Relaxed structures: BaAl2Ga2O7

Hydrostatic pressure was applied to BaAl2Ga2O7. The atoms and the lattice relaxed at each pressure.

BaAl2Ga2O7 (P63/m), relaxed in r2SCAN+rVV10+SOC:
{"group": "P6_3/m", "cell": {"a": 5.001, "c": 13.455}, "sites": [["Al", "4e", 0, 0, 0.1186], ["Ba", "2c", "1/3", "2/3", 0.25], ["Ga", "4f", "1/3", "2/3", 0.5072], ["O", "2a", 0, 0, 0.25], ["O", "12i", 0.0072, 0.344, 0.0823]]}

BaAl2Ga2O7 (P63/m), at 1.5 GPa, relaxed in HSE06:
{"group": "P6_3/m", "cell": {"a": 4.998, "c": 13.412}, "sites": [["Al", "4e", 0, 0, 0.1185], ["Ba", "2c", "1/3", "2/3", 0.25], ["Ga", "4f", "1/3", "2/3", 0.5074], ["O", "2a", 0, 0, 0.25], ["O", "12i", 0.0075, 0.344, 0.0824]]}

BaAl2Ga2O7 (P63/m), at 1.5 GPa, relaxed in PBEsol:
{"group": "P6_3/m", "cell": {"a": 5.004, "c": 13.396}, "sites": [["Al", "4e", 0, 0, 0.1182], ["Ba", "2c", "1/3", "2/3", 0.25], ["Ga", "4f", "1/3", "2/3", 0.5074], ["O", "2a", 0, 0, 0.25], ["O", "12i", 0.008, 0.3461, 0.0831]]}

BaAl2Ga2O7 (P63/m), at 1.5 GPa, relaxed in r2SCAN:
{"group": "P6_3/m", "cell": {"a": 4.998, "c": 13.443}, "sites": [["Al", "4e", 0, 0, 0.1186], ["Ba", "2c", "1/3", "2/3", 0.25], ["Ga", "4f", "1/3", "2/3", 0.5072], ["O", "2a", 0, 0, 0.25], ["O", "12i", 0.0071, 0.3439, 0.0824]]}

BaAl2Ga2O7 (P63/m), at 1.5 GPa, relaxed in r2SCAN+rVV10+SOC:
{"group": "P6_3/m", "cell": {"a": 4.986, "c": 13.416}, "sites": [["Al", "4e", 0, 0, 0.1186], ["Ba", "2c", "1/3", "2/3", 0.25], ["Ga", "4f", "1/3", "2/3", 0.5072], ["O", "2a", 0, 0, 0.25], ["O", "12i", 0.0071, 0.3444, 0.0825]]}

BaAl2Ga2O7 (P63/m), at 3 GPa, relaxed in HSE06:
{"group": "P6_3/m", "cell": {"a": 4.983, "c": 13.373}, "sites": [["Al", "4e", 0, 0, 0.1185], ["Ba", "2c", "1/3", "2/3", 0.25], ["Ga", "4f", "1/3", "2/3", 0.5074], ["O", "2a", 0, 0, 0.25], ["O", "12i", 0.0075, 0.3443, 0.0826]]}

BaAl2Ga2O7 (P63/m), at 3 GPa, relaxed in PBEsol:
{"group": "P6_3/m", "cell": {"a": 4.988, "c": 13.357}, "sites": [["Al", "4e", 0, 0, 0.1182], ["Ba", "2c", "1/3", "2/3", 0.25], ["Ga", "4f", "1/3", "2/3", 0.5074], ["O", "2a", 0, 0, 0.25], ["O", "12i", 0.008, 0.3465, 0.0833]]}

BaAl2Ga2O7 (P63/m), at 3 GPa, relaxed in r2SCAN:
{"group": "P6_3/m", "cell": {"a": 4.983, "c": 13.405}, "sites": [["Al", "4e", 0, 0, 0.1186], ["Ba", "2c", "1/3", "2/3", 0.25], ["Ga", "4f", "1/3", "2/3", 0.5071], ["O", "2a", 0, 0, 0.25], ["O", "12i", 0.0071, 0.3443, 0.0826]]}

BaAl2Ga2O7 (P63/m), at 3 GPa, relaxed in r2SCAN+rVV10+SOC:
{"group": "P6_3/m", "cell": {"a": 4.971, "c": 13.379}, "sites": [["Al", "4e", 0, 0, 0.1186], ["Ba", "2c", "1/3", "2/3", 0.25], ["Ga", "4f", "1/3", "2/3", 0.5071], ["O", "2a", 0, 0, 0.25], ["O", "12i", 0.0071, 0.3448, 0.0827]]}

BaAl2Ga2O7 (P63/m), at 4.5 GPa, relaxed in HSE06:
{"group": "P6_3/m", "cell": {"a": 4.969, "c": 13.337}, "sites": [["Al", "4e", 0, 0, 0.1186], ["Ba", "2c", "1/3", "2/3", 0.25], ["Ga", "4f", "1/3", "2/3", 0.5073], ["O", "2a", 0, 0, 0.25], ["O", "12i", 0.0074, 0.3447, 0.0828]]}

BaAl2Ga2O7 (P63/m), at 4.5 GPa, relaxed in PBEsol:
{"group": "P6_3/m", "cell": {"a": 4.973, "c": 13.319}, "sites": [["Al", "4e", 0, 0, 0.1183], ["Ba", "2c", "1/3", "2/3", 0.25], ["Ga", "4f", "1/3", "2/3", 0.5073], ["O", "2a", 0, 0, 0.25], ["O", "12i", 0.0079, 0.3469, 0.0835]]}

BaAl2Ga2O7 (P63/m), at 4.5 GPa, relaxed in r2SCAN:
{"group": "P6_3/m", "cell": {"a": 4.968, "c": 13.369}, "sites": [["Al", "4e", 0, 0, 0.1187], ["Ba", "2c", "1/3", "2/3", 0.25], ["Ga", "4f", "1/3", "2/3", 0.5071], ["O", "2a", 0, 0, 0.25], ["O", "12i", 0.007, 0.3446, 0.0827]]}

BaAl2Ga2O7 (P63/m), at 4.5 GPa, relaxed in r2SCAN+rVV10+SOC:
{"group": "P6_3/m", "cell": {"a": 4.957, "c": 13.343}, "sites": [["Al", "4e", 0, 0, 0.1187], ["Ba", "2c", "1/3", "2/3", 0.25], ["Ga", "4f", "1/3", "2/3", 0.507], ["O", "2a", 0, 0, 0.25], ["O", "12i", 0.007, 0.3451, 0.0829]]}

BaAl2Ga2O7 (P63/m), at 6 GPa, relaxed in HSE06:
{"group": "P6_3/m", "cell": {"a": 4.955, "c": 13.301}, "sites": [["Al", "4e", 0, 0, 0.1186], ["Ba", "2c", "1/3", "2/3", 0.25], ["Ga", "4f", "1/3", "2/3", 0.5073], ["O", "2a", 0, 0, 0.25], ["O", "12i", 0.0074, 0.3451, 0.083]]}

BaAl2Ga2O7 (P63/m), at 6 GPa, relaxed in PBEsol:
{"group": "P6_3/m", "cell": {"a": 4.959, "c": 13.283}, "sites": [["Al", "4e", 0, 0, 0.1183], ["Ba", "2c", "1/3", "2/3", 0.25], ["Ga", "4f", "1/3", "2/3", 0.5072], ["O", "2a", 0, 0, 0.25], ["O", "12i", 0.0078, 0.3473, 0.0837]]}

BaAl2Ga2O7 (P63/m), at 6 GPa, relaxed in r2SCAN:
{"group": "P6_3/m", "cell": {"a": 4.955, "c": 13.334}, "sites": [["Al", "4e", 0, 0, 0.1187], ["Ba", "2c", "1/3", "2/3", 0.25], ["Ga", "4f", "1/3", "2/3", 0.507], ["O", "2a", 0, 0, 0.25], ["O", "12i", 0.007, 0.345, 0.0829]]}

BaAl2Ga2O7 (P63/m), at 6 GPa, relaxed in r2SCAN+rVV10+SOC:
{"group": "P6_3/m", "cell": {"a": 4.943, "c": 13.309}, "sites": [["Al", "4e", 0, 0, 0.1187], ["Ba", "2c", "1/3", "2/3", 0.25], ["Ga", "4f", "1/3", "2/3", 0.507], ["O", "2a", 0, 0, 0.25], ["O", "12i", 0.0069, 0.3454, 0.083]]}
